Relaxed structures from a DFT study of an adlayer of SiCl on Si-terminated HfSi(210) (axes b < c < a)

They can include metastable forms and reference structures, such as a clean host or a free molecule. Learned potentials proposed many of the starting structures, and made any amorphous part.

A slab (ClHf24Si25), relaxed in rev-vdW-DF2 with the first 20 atoms held:
50
Lattice="11.48 0 0 -4.7718 9.3161 0 0 0 25" pbc="T T F"
Si 0.788 1.233 6
Si 4.815 4.577 6
Si -1.598 5.891 6
Si 2.429 9.235 6
Hf 9.566 1.217 6.156
Hf 3.223 2.393 6.156
Hf 7.18 5.875 6.156
Hf 0.837 7.051 6.156
Hf 6.514 2.595 6.669
Hf 0.172 3.771 6.669
Hf 4.129 7.253 6.669
Hf -2.214 8.428 6.669
Si 4.923 0.411 6.825
Si 8.95 3.754 6.825
Si 2.537 5.069 6.825
Si 6.564 8.412 6.825
Si 2.329 3.303 8.543
Si 7.395 4.618 8.543
Si -0.057 7.961 8.543
Si 5.009 9.276 8.543
Hf 2.306 9.271 8.748
Hf 0.75 1.105 8.762
Hf 4.689 4.612 8.755
Hf -1.649 5.764 8.762
Hf 9.176 2.485 9.242
Hf 1.638 6.009 9.223
Hf 6.798 7.148 9.247
Hf 4.027 1.336 9.259
Si 0.082 3.758 9.344
Si 6.448 2.525 9.353
Si 4.071 7.182 9.358
Si -2.304 8.417 9.392
Hf 2.228 3.338 11.201
Hf 7.379 4.529 11.182
Hf -0.118 7.952 11.168
Hf 5.001 9.183 11.185
Si -0.156 2.075 11.295
Si 4.962 3.308 11.332
Si 2.581 7.977 11.345
Si -2.529 6.734 11.353
Hf 6.811 1.245 11.609
Hf -0.783 4.754 11.624
Hf 4.36 5.884 11.627
Hf 1.601 0.105 11.78
Si 1.612 5.86 12.043
Si 6.649 7.176 12.044
Si 4.156 1.099 12.114
Si 9.077 2.553 12.067
Si 2.745 2.264 13.645
Cl 1.518 0.376 14.28

A slab (ClHf24Si25), relaxed in rev-vdW-DF2 with the first 20 atoms held:
50
Lattice="11.48 0 0 -4.7718 9.3161 0 0 0 25" pbc="T T F"
Si 0.788 1.233 6
Si 4.815 4.577 6
Si -1.598 5.891 6
Si 2.429 9.235 6
Hf 9.566 1.217 6.156
Hf 3.223 2.393 6.156
Hf 7.18 5.875 6.156
Hf 0.837 7.051 6.156
Hf 6.514 2.595 6.669
Hf 0.172 3.771 6.669
Hf 4.129 7.253 6.669
Hf -2.214 8.428 6.669
Si 4.923 0.411 6.825
Si 8.95 3.754 6.825
Si 2.537 5.069 6.825
Si 6.564 8.412 6.825
Si 2.329 3.303 8.543
Si 7.395 4.618 8.543
Si -0.057 7.961 8.543
Si 5.009 9.276 8.543
Hf 0.76 1.098 8.743
Hf 4.69 4.603 8.749
Hf -1.658 5.779 8.774
Hf 2.303 9.263 8.75
Hf 4.03 1.334 9.246
Hf 9.172 2.499 9.241
Hf 1.641 6.009 9.227
Hf 6.798 7.143 9.247
Si 4.065 7.176 9.347
Si 6.452 2.517 9.355
Si 0.079 3.785 9.358
Si -2.309 8.428 9.427
Si -0.22 2.027 11.114
Hf 2.251 3.299 11.184
Hf 7.389 4.516 11.189
Hf -0.133 7.975 11.198
Hf 4.958 9.149 11.174
Si 4.97 3.307 11.348
Si -2.533 6.741 11.398
Si 2.563 7.961 11.352
Hf 6.739 1.215 11.618
Hf 4.349 5.887 11.621
Hf -0.807 4.701 11.704
Hf 1.532 0.166 11.837
Si 4.041 1.163 12.033
Si 1.61 5.853 12.04
Si 6.648 7.157 12.042
Si 9.024 2.503 12.07
Si 0.687 2.881 13.258
Cl 0.704 0.686 14.228

A slab (ClHf24Si25), relaxed in rev-vdW-DF2 with the first 20 atoms held:
50
Lattice="11.48 0 0 -4.7718 9.3161 0 0 0 25" pbc="T T F"
Si 0.788 1.233 6
Si 4.815 4.577 6
Si -1.598 5.891 6
Si 2.429 9.235 6
Hf 9.566 1.217 6.156
Hf 3.223 2.393 6.156
Hf 7.18 5.875 6.156
Hf 0.837 7.051 6.156
Hf 6.514 2.595 6.669
Hf 0.172 3.771 6.669
Hf 4.129 7.253 6.669
Hf -2.214 8.428 6.669
Si 4.923 0.411 6.825
Si 8.95 3.754 6.825
Si 2.537 5.069 6.825
Si 6.564 8.412 6.825
Si 2.329 3.303 8.543
Si 7.395 4.618 8.543
Si -0.057 7.961 8.543
Si 5.009 9.276 8.543
Hf 4.684 4.609 8.744
Hf 0.741 1.109 8.768
Hf -1.64 5.757 8.758
Hf 2.302 9.273 8.758
Hf 4.028 1.336 9.247
Hf 9.187 2.49 9.249
Hf 1.635 5.996 9.247
Hf 6.796 7.144 9.236
Si 4.07 7.178 9.342
Si -2.303 8.417 9.349
Si 6.456 2.521 9.359
Si 0.088 3.763 9.394
Hf 2.268 3.341 11.187
Hf 7.392 4.54 11.193
Hf -0.125 8.011 11.181
Hf 5.028 9.15 11.168
Si -0.094 2.073 11.342
Si 4.963 3.324 11.33
Si -2.523 6.761 11.291
Si 2.588 7.988 11.355
Hf 1.611 0.084 11.633
Hf 6.734 1.241 11.639
Hf 4.375 5.906 11.617
Hf -0.811 4.75 11.799
Si 9.106 2.375 12.049
Si 1.647 5.863 12.04
Si 6.676 7.209 12.045
Si 4.002 1.2 12.074
Si 8.352 3.953 13.607
Cl -1.052 4.836 14.312

A slab (ClHf24Si25), relaxed in rev-vdW-DF2 with the first 20 atoms held:
50
Lattice="11.48 0 0 -4.7718 9.3161 0 0 0 25" pbc="T T F"
Si 0.788 1.233 6
Si 4.815 4.577 6
Si -1.598 5.891 6
Si 2.429 9.235 6
Hf 9.566 1.217 6.156
Hf 3.223 2.393 6.156
Hf 7.18 5.875 6.156
Hf 0.837 7.051 6.156
Hf 6.514 2.595 6.669
Hf 0.172 3.771 6.669
Hf 4.129 7.253 6.669
Hf -2.214 8.428 6.669
Si 4.923 0.411 6.825
Si 8.95 3.754 6.825
Si 2.537 5.069 6.825
Si 6.564 8.412 6.825
Si 2.329 3.303 8.543
Si 7.395 4.618 8.543
Si -0.057 7.961 8.543
Si 5.009 9.276 8.543
Hf 2.303 9.285 8.738
Hf 0.749 1.11 8.751
Hf 4.694 4.614 8.768
Hf -1.643 5.774 8.751
Hf 4.022 1.34 9.21
Hf 9.187 2.473 9.236
Hf 1.641 6.013 9.231
Si 0.081 3.77 9.344
Hf 6.793 7.138 9.271
Si -2.313 8.418 9.35
Si 6.463 2.52 9.429
Si 4.07 7.197 9.356
Hf 2.27 3.386 11.175
Hf 7.456 4.509 11.214
Hf -0.15 8.043 11.175
Hf 5.023 9.2 11.183
Si -0.103 2.094 11.328
Si -2.507 6.755 11.344
Si 2.556 8.031 11.291
Si 4.984 3.39 11.389
Hf 1.607 0.095 11.632
Hf -0.768 4.76 11.625
Hf 4.302 5.956 11.674
Hf 6.759 1.255 11.947
Si 3.952 1.274 12.002
Si 9.143 2.537 12.034
Si 1.583 5.917 12.05
Si 6.671 7.213 12.092
Si 6.076 5.053 13.385
Cl 6.76 0.956 14.291

A slab (ClHf24Si25), relaxed in rev-vdW-DF2 with the first 20 atoms held:
50
Lattice="11.48 0 0 -4.7718 9.3161 0 0 0 25" pbc="T T F"
Si 0.788 1.233 6
Si 4.815 4.577 6
Si -1.598 5.891 6
Si 2.429 9.235 6
Hf 9.566 1.217 6.156
Hf 3.223 2.393 6.156
Hf 7.18 5.875 6.156
Hf 0.837 7.051 6.156
Hf 6.514 2.595 6.669
Hf 0.172 3.771 6.669
Hf 4.129 7.253 6.669
Hf -2.214 8.428 6.669
Si 4.923 0.411 6.825
Si 8.95 3.754 6.825
Si 2.537 5.069 6.825
Si 6.564 8.412 6.825
Si 2.329 3.303 8.543
Si 7.395 4.618 8.543
Si -0.057 7.961 8.543
Si 5.009 9.276 8.543
Hf 0.743 1.107 8.75
Hf 2.299 9.271 8.748
Hf 4.686 4.617 8.751
Hf -1.644 5.765 8.761
Hf 4.023 1.336 9.227
Hf 9.174 2.478 9.244
Hf 1.64 5.999 9.248
Hf 6.787 7.155 9.24
Si 0.073 3.762 9.35
Si -2.308 8.413 9.344
Si 6.451 2.521 9.405
Si 4.062 7.187 9.35
Hf 2.25 3.359 11.178
Hf 7.352 4.537 11.224
Hf -0.148 8.014 11.182
Hf 5.016 9.17 11.169
Si -0.072 2.066 11.322
Si 4.926 3.332 11.319
Si -2.53 6.732 11.351
Si 2.562 8.004 11.352
Hf 1.609 0.071 11.625
Hf -0.79 4.744 11.635
Hf 4.348 5.917 11.627
Hf 6.744 1.275 11.797
Si 3.96 1.219 12.028
Si 9.167 2.453 11.992
Si 6.655 7.204 12.045
Si 1.599 5.872 12.066
Si 7.865 3.477 13.642
Cl 6.723 1.508 14.323

A slab (Cl2Hf24Si26), relaxed in rev-vdW-DF2 with the first 20 atoms held:
52
Lattice="11.48 0 0 -4.7718 9.3161 0 0 0 25" pbc="T T F"
Si 0.788 1.233 6
Si 4.815 4.577 6
Si -1.598 5.891 6
Si 2.429 9.235 6
Hf 9.566 1.217 6.156
Hf 3.223 2.393 6.156
Hf 7.18 5.875 6.156
Hf 0.837 7.051 6.156
Hf 6.514 2.595 6.669
Hf 0.172 3.771 6.669
Hf 4.129 7.253 6.669
Hf -2.214 8.428 6.669
Si 4.923 0.411 6.825
Si 8.95 3.754 6.825
Si 2.537 5.069 6.825
Si 6.564 8.412 6.825
Si 2.329 3.303 8.543
Si 7.395 4.618 8.543
Si -0.057 7.961 8.543
Si 5.009 9.276 8.543
Hf 4.688 4.614 8.748
Hf -1.639 5.767 8.749
Hf 0.744 1.104 8.759
Hf 2.297 9.274 8.76
Hf 4.028 1.348 9.235
Hf 9.179 2.485 9.24
Hf 1.637 5.999 9.177
Hf 6.79 7.137 9.239
Si -2.303 8.417 9.349
Si 6.451 2.527 9.354
Si 0.077 3.75 9.377
Si 4.071 7.183 9.38
Hf 2.25 3.323 11.239
Hf 7.388 4.53 11.179
Hf -0.14 8.015 11.241
Hf 5.011 9.197 11.18
Si 4.97 3.318 11.311
Si -2.53 6.748 11.291
Si 2.611 8.026 11.311
Si -0.142 2.076 11.35
Hf 1.606 0.094 11.632
Hf 6.734 1.248 11.631
Hf -0.831 4.739 11.748
Si 1.607 5.877 11.782
Hf 4.396 5.899 11.765
Si 9.032 2.5 12.031
Si 6.71 7.225 12.039
Si 4.001 1.206 12.061
Si 2.224 4.711 13.719
Si 0.575 6.704 13.789
Cl -0.974 4.973 14.243
Cl 4.239 5.831 14.287

A slab (Cl2Hf24Si26), relaxed in rev-vdW-DF2 with the first 20 atoms held:
52
Lattice="11.48 0 0 -4.7718 9.3161 0 0 0 25" pbc="T T F"
Si 0.788 1.233 6
Si 4.815 4.577 6
Si -1.598 5.891 6
Si 2.429 9.235 6
Hf 9.566 1.217 6.156
Hf 3.223 2.393 6.156
Hf 7.18 5.875 6.156
Hf 0.837 7.051 6.156
Hf 6.514 2.595 6.669
Hf 0.172 3.771 6.669
Hf 4.129 7.253 6.669
Hf -2.214 8.428 6.669
Si 4.923 0.411 6.825
Si 8.95 3.754 6.825
Si 2.537 5.069 6.825
Si 6.564 8.412 6.825
Si 2.329 3.303 8.543
Si 7.395 4.618 8.543
Si -0.057 7.961 8.543
Si 5.009 9.276 8.543
Hf 4.685 4.62 8.744
Hf -1.645 5.767 8.747
Hf 0.749 1.099 8.75
Hf 2.296 9.275 8.757
Hf 4.029 1.341 9.228
Hf 9.17 2.478 9.241
Hf 1.637 5.994 9.203
Hf 6.788 7.142 9.243
Si 6.448 2.529 9.35
Si 0.075 3.745 9.347
Si 4.066 7.183 9.388
Si -2.302 8.411 9.354
Hf 2.238 3.335 11.229
Hf 7.383 4.535 11.182
Hf 5.009 9.201 11.184
Si -0.151 2.072 11.333
Si 4.967 3.329 11.293
Si -2.53 6.747 11.339
Hf -0.151 8.028 11.277
Si 2.606 8.038 11.324
Hf 1.606 0.096 11.628
Hf 6.738 1.265 11.629
Hf -0.837 4.724 11.636
Si 1.608 5.904 11.839
Hf 4.389 5.904 11.775
Si 3.993 1.241 12.034
Si 6.696 7.232 12.048
Si 9.038 2.526 12.064
Si 2.245 4.553 13.697
Si 0.222 5.861 13.783
Cl 4.221 5.755 14.303
Cl 0.072 7.97 14.291

A slab (Cl2Hf24Si26), relaxed in rev-vdW-DF2 with the first 20 atoms held:
52
Lattice="11.48 0 0 -4.7718 9.3161 0 0 0 25" pbc="T T F"
Si 0.788 1.233 6
Si 4.815 4.577 6
Si -1.598 5.891 6
Si 2.429 9.235 6
Hf 9.566 1.217 6.156
Hf 3.223 2.393 6.156
Hf 7.18 5.875 6.156
Hf 0.837 7.051 6.156
Hf 6.514 2.595 6.669
Hf 0.172 3.771 6.669
Hf 4.129 7.253 6.669
Hf -2.214 8.428 6.669
Si 4.923 0.411 6.825
Si 8.95 3.754 6.825
Si 2.537 5.069 6.825
Si 6.564 8.412 6.825
Si 2.329 3.303 8.543
Si 7.395 4.618 8.543
Si -0.057 7.961 8.543
Si 5.009 9.276 8.543
Hf 0.748 1.104 8.746
Hf 4.693 4.613 8.736
Hf -1.643 5.768 8.756
Hf 2.31 9.255 8.768
Hf 4.026 1.337 9.245
Hf 9.176 2.485 9.242
Hf 1.643 5.995 9.242
Hf 6.793 7.144 9.233
Si 6.457 2.514 9.351
Si 0.079 3.758 9.352
Si 4.074 7.166 9.429
Si -2.307 8.422 9.394
Hf 2.258 3.292 11.134
Si -0.18 2.071 11.243
Hf 7.4 4.536 11.186
Hf -0.126 7.982 11.192
Hf 4.994 9.191 11.192
Si 4.985 3.322 11.262
Si -2.537 6.762 11.343
Si 2.594 7.986 11.38
Hf 6.786 1.245 11.619
Hf -0.816 4.754 11.636
Hf 1.593 0.123 11.805
Hf 4.349 5.849 11.923
Si 1.579 5.857 12.008
Si 6.681 7.193 12.004
Si 4.09 1.184 12.06
Si 9.054 2.535 12.068
Si 0.935 3.836 13.4
Si 2.854 2.399 13.877
Cl 1.446 0.483 14.269
Cl 4.392 5.579 14.289

A slab (Cl3Hf24Si27), relaxed in rev-vdW-DF2 with the first 20 atoms held:
54
Lattice="11.48 0 0 -4.7718 9.3161 0 0 0 25" pbc="T T F"
Si 0.788 1.233 6
Si 4.815 4.577 6
Si -1.598 5.891 6
Si 2.429 9.235 6
Hf 9.566 1.217 6.156
Hf 3.223 2.393 6.156
Hf 7.18 5.875 6.156
Hf 0.837 7.051 6.156
Hf 6.514 2.595 6.669
Hf 0.172 3.771 6.669
Hf 4.129 7.253 6.669
Hf -2.214 8.428 6.669
Si 4.923 0.411 6.825
Si 8.95 3.754 6.825
Si 2.537 5.069 6.825
Si 6.564 8.412 6.825
Si 2.329 3.303 8.543
Si 7.395 4.618 8.543
Si -0.057 7.961 8.543
Si 5.009 9.276 8.543
Hf 2.305 9.262 8.744
Hf 0.745 1.11 8.756
Hf 4.693 4.6 8.762
Hf -1.635 5.756 8.751
Hf 4.021 1.34 9.176
Hf 9.18 2.483 9.236
Hf 1.631 6.001 9.248
Hf 6.794 7.14 9.231
Si 4.07 7.166 9.346
Si 6.46 2.51 9.383
Si 0.087 3.757 9.404
Si -2.31 8.405 9.364
Hf 2.27 3.297 11.237
Hf 7.411 4.522 11.177
Hf -0.122 7.965 11.192
Hf 5.025 9.182 11.18
Si -0.134 2.09 11.316
Si 5.018 3.345 11.329
Si -2.529 6.73 11.278
Si 2.624 7.971 11.27
Hf 4.41 5.894 11.611
Hf 1.568 0.068 11.741
Si 4.004 1.184 11.777
Hf 6.777 1.208 11.77
Hf -0.78 4.791 11.821
Si 9.088 2.524 12.025
Si 1.728 5.812 12.02
Si 6.676 7.15 12.027
Si -0.174 9.301 13.696
Si 2.933 1.965 13.835
Si 0.65 6.903 13.891
Cl 1.393 0.241 14.255
Cl 6.624 0.969 14.312
Cl -0.959 5.251 14.316

A slab (Cl3Hf24Si27), relaxed in rev-vdW-DF2 with the first 20 atoms held:
54
Lattice="11.48 0 0 -4.7718 9.3161 0 0 0 25" pbc="T T F"
Si 0.788 1.233 6
Si 4.815 4.577 6
Si -1.598 5.891 6
Si 2.429 9.235 6
Hf 9.566 1.217 6.156
Hf 3.223 2.393 6.156
Hf 7.18 5.875 6.156
Hf 0.837 7.051 6.156
Hf 6.514 2.595 6.669
Hf 0.172 3.771 6.669
Hf 4.129 7.253 6.669
Hf -2.214 8.428 6.669
Si 4.923 0.411 6.825
Si 8.95 3.754 6.825
Si 2.537 5.069 6.825
Si 6.564 8.412 6.825
Si 2.329 3.303 8.543
Si 7.395 4.618 8.543
Si -0.057 7.961 8.543
Si 5.009 9.276 8.543
Hf -1.632 5.754 8.748
Hf 2.304 9.268 8.745
Hf 0.74 1.106 8.757
Hf 4.694 4.601 8.763
Hf 4.024 1.337 9.221
Hf 9.175 2.484 9.24
Hf 1.631 5.995 9.242
Hf 6.788 7.136 9.237
Si 4.067 7.17 9.347
Si 6.457 2.509 9.394
Si 0.081 3.751 9.394
Si -2.308 8.407 9.355
Hf 2.258 3.318 11.182
Hf 7.409 4.53 11.185
Hf -0.123 7.97 11.186
Hf 5.023 9.187 11.184
Si -0.131 2.089 11.345
Si -2.531 6.731 11.266
Si 2.625 7.972 11.268
Si 5.011 3.353 11.354
Hf 4.427 5.908 11.613
Hf 1.579 0.074 11.68
Hf 6.775 1.208 11.776
Hf -0.779 4.784 11.8
Si 4.002 1.227 11.881
Si 9.078 2.53 12.034
Si 1.737 5.808 12.022
Si 6.69 7.186 12.066
Si -0.075 9.113 13.675
Si 2.676 0.956 13.941
Si 0.674 6.799 13.903
Cl 6.631 0.865 14.341
Cl -0.954 5.224 14.311
Cl 2.702 2.66 15.183

A slab (Cl3Hf24Si27), relaxed in rev-vdW-DF2 with the first 20 atoms held:
54
Lattice="11.48 0 0 -4.7718 9.3161 0 0 0 25" pbc="T T F"
Si 0.788 1.233 6
Si 4.815 4.577 6
Si -1.598 5.891 6
Si 2.429 9.235 6
Hf 9.566 1.217 6.156
Hf 3.223 2.393 6.156
Hf 7.18 5.875 6.156
Hf 0.837 7.051 6.156
Hf 6.514 2.595 6.669
Hf 0.172 3.771 6.669
Hf 4.129 7.253 6.669
Hf -2.214 8.428 6.669
Si 4.923 0.411 6.825
Si 8.95 3.754 6.825
Si 2.537 5.069 6.825
Si 6.564 8.412 6.825
Si 2.329 3.303 8.543
Si 7.395 4.618 8.543
Si -0.057 7.961 8.543
Si 5.009 9.276 8.543
Hf 0.742 1.109 8.748
Hf -1.637 5.763 8.737
Hf 2.306 9.271 8.739
Hf 4.695 4.599 8.765
Hf 4.03 1.338 9.24
Hf 9.179 2.487 9.235
Hf 1.646 5.998 9.226
Hf 6.785 7.135 9.233
Si -2.313 8.42 9.343
Si 6.461 2.508 9.423
Si 0.074 3.767 9.383
Si 4.078 7.179 9.381
Hf -0.14 7.99 11.148
Hf 2.266 3.362 11.222
Hf 7.397 4.535 11.189
Si -2.558 6.741 11.216
Hf 5.029 9.212 11.185
Si -0.138 2.111 11.33
Si 5.005 3.327 11.328
Si 2.622 8.027 11.254
Hf 1.585 0.1 11.629
Hf -0.817 4.777 11.781
Hf 4.387 5.897 11.767
Hf 6.739 1.216 11.927
Si 1.6 5.96 11.938
Si 3.976 1.216 12
Si 9.079 2.53 12.01
Si 6.702 7.213 12.042
Si -1.424 8.611 13.457
Si 2.449 4.533 13.676
Si 0.458 7.043 13.881
Cl -1.021 5.201 14.243
Cl 6.798 0.959 14.296
Cl 4.296 5.756 14.3

A slab (Cl3Hf24Si27), relaxed in rev-vdW-DF2 with the first 20 atoms held:
54
Lattice="11.48 0 0 -4.7718 9.3161 0 0 0 25" pbc="T T F"
Si 0.788 1.233 6
Si 4.815 4.577 6
Si -1.598 5.891 6
Si 2.429 9.235 6
Hf 9.566 1.217 6.156
Hf 3.223 2.393 6.156
Hf 7.18 5.875 6.156
Hf 0.837 7.051 6.156
Hf 6.514 2.595 6.669
Hf 0.172 3.771 6.669
Hf 4.129 7.253 6.669
Hf -2.214 8.428 6.669
Si 4.923 0.411 6.825
Si 8.95 3.754 6.825
Si 2.537 5.069 6.825
Si 6.564 8.412 6.825
Si 2.329 3.303 8.543
Si 7.395 4.618 8.543
Si -0.057 7.961 8.543
Si 5.009 9.276 8.543
Hf 0.746 1.116 8.744
Hf 2.302 9.273 8.745
Hf 4.686 4.63 8.758
Hf -1.642 5.769 8.754
Hf 4.021 1.342 9.172
Hf 9.182 2.467 9.224
Hf 1.648 6.009 9.237
Si 0.079 3.769 9.346
Hf 6.787 7.142 9.256
Si 6.46 2.528 9.369
Si 4.065 7.19 9.39
Si -2.317 8.415 9.37
Hf 2.247 3.374 11.235
Hf 7.385 4.523 11.2
Hf -0.133 7.992 11.238
Hf 4.979 9.239 11.166
Si -0.141 2.11 11.282
Si 4.986 3.37 11.264
Si -2.532 6.753 11.314
Si 2.584 7.984 11.307
Hf -0.79 4.766 11.629
Hf 1.596 0.138 11.724
Si 4.018 1.242 11.781
Hf 6.789 1.247 11.763
Hf 4.364 5.909 11.777
Si 9.101 2.566 12.026
Si 1.593 5.877 12.051
Si 6.663 7.338 12.067
Si 6.768 5.546 13.634
Si 4.613 0.075 13.722
Si 2.975 2.085 13.785
Cl 1.424 0.372 14.227
Cl 6.645 1.176 14.283
Cl 4.555 5.705 14.292

A slab (Cl4Hf24Si28), relaxed in rev-vdW-DF2 with the first 20 atoms held:
56
Lattice="11.48 0 0 -4.7718 9.3161 0 0 0 25" pbc="T T F"
Si 0.788 1.233 6
Si 4.815 4.577 6
Si -1.598 5.891 6
Si 2.429 9.235 6
Hf 9.566 1.217 6.156
Hf 3.223 2.393 6.156
Hf 7.18 5.875 6.156
Hf 0.837 7.051 6.156
Hf 6.514 2.595 6.669
Hf 0.172 3.771 6.669
Hf 4.129 7.253 6.669
Hf -2.214 8.428 6.669
Si 4.923 0.411 6.825
Si 8.95 3.754 6.825
Si 2.537 5.069 6.825
Si 6.564 8.412 6.825
Si 2.329 3.303 8.543
Si 7.395 4.618 8.543
Si -0.057 7.961 8.543
Si 5.009 9.276 8.543
Hf 4.692 4.61 8.748
Hf 2.305 9.268 8.748
Hf 0.744 1.108 8.752
Hf -1.642 5.766 8.752
Hf 4.028 1.342 9.218
Hf 9.178 2.48 9.24
Hf 1.641 5.998 9.215
Hf 6.791 7.137 9.239
Si 6.463 2.512 9.386
Si 0.072 3.762 9.376
Si 4.077 7.171 9.385
Si -2.315 8.421 9.376
Hf 2.251 3.359 11.195
Hf 7.415 4.53 11.18
Hf -0.136 8.014 11.193
Hf 5.031 9.189 11.18
Si -0.135 2.091 11.292
Si 5.02 3.35 11.265
Si -2.524 6.749 11.286
Si 2.635 8.008 11.263
Hf 1.576 0.091 11.789
Hf 6.764 1.217 11.786
Hf -0.811 4.753 11.785
Hf 4.378 5.877 11.784
Si 3.999 1.25 11.901
Si 1.613 5.907 11.889
Si 9.082 2.519 12.022
Si 6.696 7.175 12.021
Si 2.304 4.409 13.697
Si -0.073 9.042 13.694
Si 3.321 1.774 14.207
Si 0.907 6.473 14.171
Cl 1.405 0.475 14.307
Cl 6.717 0.809 14.301
Cl -0.991 5.17 14.303
Cl 4.321 5.495 14.302

A slab (Cl4Hf24Si28), relaxed in rev-vdW-DF2 with the first 20 atoms held:
56
Lattice="11.48 0 0 -4.7718 9.3161 0 0 0 25" pbc="T T F"
Si 0.788 1.233 6
Si 4.815 4.577 6
Si -1.598 5.891 6
Si 2.429 9.235 6
Hf 9.566 1.217 6.156
Hf 3.223 2.393 6.156
Hf 7.18 5.875 6.156
Hf 0.837 7.051 6.156
Hf 6.514 2.595 6.669
Hf 0.172 3.771 6.669
Hf 4.129 7.253 6.669
Hf -2.214 8.428 6.669
Si 4.923 0.411 6.825
Si 8.95 3.754 6.825
Si 2.537 5.069 6.825
Si 6.564 8.412 6.825
Si 2.329 3.303 8.543
Si 7.395 4.618 8.543
Si -0.057 7.961 8.543
Si 5.009 9.276 8.543
Hf -1.639 5.768 8.743
Hf 2.299 9.271 8.732
Hf 0.749 1.103 8.754
Hf 4.693 4.601 8.754
Hf 9.172 2.487 9.232
Hf 1.636 5.997 9.169
Hf 4.031 1.333 9.264
Hf 6.792 7.141 9.255
Si 6.458 2.511 9.387
Si 0.073 3.755 9.37
Si 4.08 7.17 9.37
Si -2.305 8.422 9.369
Hf 2.253 3.355 11.242
Hf 7.42 4.497 11.169
Si -2.5 6.745 11.248
Hf -0.121 8.014 11.19
Si 2.632 8.017 11.225
Hf 5.037 9.2 11.194
Si -0.138 2.111 11.287
Si 5.003 3.325 11.309
Hf 1.566 0.083 11.753
Hf 6.742 1.208 11.805
Hf -0.822 4.755 11.756
Si 1.603 5.903 11.765
Hf 4.355 5.887 11.759
Si 3.966 1.226 12.036
Si 9.069 2.53 12.008
Si 6.748 7.051 12.067
Si 6.029 8.664 13.62
Si 2.24 4.714 13.736
Si 0.613 6.782 13.744
Si -0.145 9.198 13.968
Cl 1.349 0.278 14.28
Cl 6.84 0.771 14.28
Cl -1.057 5.316 14.265
Cl 4.236 5.813 14.292

A slab (Cl4Hf24Si28), relaxed in rev-vdW-DF2 with the first 20 atoms held:
56
Lattice="11.48 0 0 -4.7718 9.3161 0 0 0 25" pbc="T T F"
Si 0.788 1.233 6
Si 4.815 4.577 6
Si -1.598 5.891 6
Si 2.429 9.235 6
Hf 9.566 1.217 6.156
Hf 3.223 2.393 6.156
Hf 7.18 5.875 6.156
Hf 0.837 7.051 6.156
Hf 6.514 2.595 6.669
Hf 0.172 3.771 6.669
Hf 4.129 7.253 6.669
Hf -2.214 8.428 6.669
Si 4.923 0.411 6.825
Si 8.95 3.754 6.825
Si 2.537 5.069 6.825
Si 6.564 8.412 6.825
Si 2.329 3.303 8.543
Si 7.395 4.618 8.543
Si -0.057 7.961 8.543
Si 5.009 9.276 8.543
Hf 0.744 1.123 8.748
Hf -1.648 5.768 8.741
Hf 4.684 4.626 8.753
Hf 2.306 9.268 8.754
Hf 4.021 1.345 9.177
Hf 9.182 2.486 9.233
Hf 1.656 6.01 9.238
Hf 6.787 7.136 9.239
Si 6.456 2.522 9.367
Si 0.078 3.782 9.37
Si 4.071 7.185 9.401
Si -2.316 8.42 9.361
Hf 2.254 3.374 11.239
Hf 7.375 4.529 11.175
Hf -0.123 7.993 11.237
Hf 4.983 9.226 11.177
Si -0.138 2.118 11.275
Si 4.985 3.362 11.26
Si -2.519 6.765 11.262
Si 2.602 7.968 11.325
Hf 1.594 0.149 11.711
Hf -0.8 4.784 11.719
Si 4.01 1.239 11.784
Hf 6.764 1.232 11.761
Hf 4.392 5.886 11.805
Si 9.073 2.529 11.99
Si 6.682 7.329 11.996
Si 1.613 5.878 12.07
Si 4.6 0.051 13.72
Si 8.952 4.465 13.701
Si 6.975 5.794 13.697
Si 2.951 2.07 13.787
Cl 1.409 0.357 14.216
Cl 6.605 1.131 14.274
Cl 4.801 5.481 14.334
Cl 8.801 3.335 15.474

A slab (Cl5Hf24Si29), relaxed in rev-vdW-DF2 with the first 20 atoms held:
58
Lattice="11.48 0 0 -4.7718 9.3161 0 0 0 25" pbc="T T F"
Si 0.788 1.233 6
Si 4.815 4.577 6
Si -1.598 5.891 6
Si 2.429 9.235 6
Hf 9.566 1.217 6.156
Hf 3.223 2.393 6.156
Hf 7.18 5.875 6.156
Hf 0.837 7.051 6.156
Hf 6.514 2.595 6.669
Hf 0.172 3.771 6.669
Hf 4.129 7.253 6.669
Hf -2.214 8.428 6.669
Si 4.923 0.411 6.825
Si 8.95 3.754 6.825
Si 2.537 5.069 6.825
Si 6.564 8.412 6.825
Si 2.329 3.303 8.543
Si 7.395 4.618 8.543
Si -0.057 7.961 8.543
Si 5.009 9.276 8.543
Hf 4.692 4.629 8.739
Hf 2.302 9.254 8.73
Hf 0.736 1.106 8.755
Hf -1.645 5.759 8.752
Hf 4.027 1.333 9.217
Hf 1.625 5.992 9.222
Hf 6.794 7.14 9.218
Si 6.476 2.502 9.349
Hf 9.195 2.479 9.253
Si 0.074 3.757 9.388
Si 4.063 7.174 9.371
Si -2.322 8.425 9.366
Si 4.958 3.368 11.11
Hf -0.16 7.99 11.161
Si 2.609 7.974 11.246
Hf 5.021 9.183 11.185
Hf 2.251 3.352 11.252
Hf 7.396 4.501 11.298
Si -2.545 6.72 11.252
Si -0.1 2.055 11.353
Hf 6.791 1.218 11.668
Hf 4.396 5.92 11.738
Hf 1.63 0.044 11.782
Hf -0.803 4.748 11.787
Si 4.02 1.288 11.912
Si 1.633 5.888 11.959
Si 6.687 7.194 11.994
Si 9.12 2.465 12.056
Si 5.901 3.139 13.43
Si 3.599 3.717 13.573
Si -0.644 8.975 13.687
Si 0.643 6.923 13.868
Si 6.104 0.771 14.255
Cl -0.89 5.196 14.273
Cl 4.126 5.892 14.282
Cl 7.29 4.453 14.383
Cl -2.829 9.023 14.386
Cl 6.821 1.004 16.196
